Relaxed crystal structures

RbTlH2 (Cmcm), relaxed in r2SCAN:
{"group": "Cmcm", "cell": {"a": 5.791, "b": 12.997, "c": 5.184}, "sites": [["Rb", "4c", 0, 0.3506, 0.25], ["Tl", "4c", 0, 0.0507, 0.25], ["H", "8g", 0.2401, 0.1476, 0.25]]}

RbGaH2 (I41/amd), relaxed in r2SCAN:
{"group": "I4_1/amd", "origin": 2, "cell": {"a": 4.975, "c": 25.093}, "sites": [["Rb", "8e", 0, 0.25, 0.1738], ["Ga", "8e", 0, 0.25, 0.0225], ["H", "16h", 0, 0.5047, 0.3153]]}

RbInH2 (Pnma), relaxed in r2SCAN:
{"group": "Pnma", "cell": {"a": 10.885, "b": 5.051, "c": 6.916}, "sites": [["Rb", "4c", 0.1757, 0.25, 0.0939], ["In", "4c", 0.0259, 0.25, 0.5874], ["H", "4c", 0.1895, 0.25, 0.6525], ["H", "4c", 0.9645, 0.25, 0.8327]]}

RbInH2 (C2/m), relaxed in r2SCAN:
{"group": "C2/m", "cell": {"a": 15.542, "b": 6.347, "c": 8.722, "beta": 105.39}, "sites": [["Rb", "4i", 0.1811, 0.5, 0.337], ["Rb", "4i", 0.1557, 0.5, 0.8234], ["In", "4i", 0.0822, 0, 0.1203], ["In", "4i", 0.0796, 0, 0.453], ["H", "8j", 0.155, 0.2133, 0.0826], ["H", "8j", 0.1504, 0.2149, 0.5618]]}
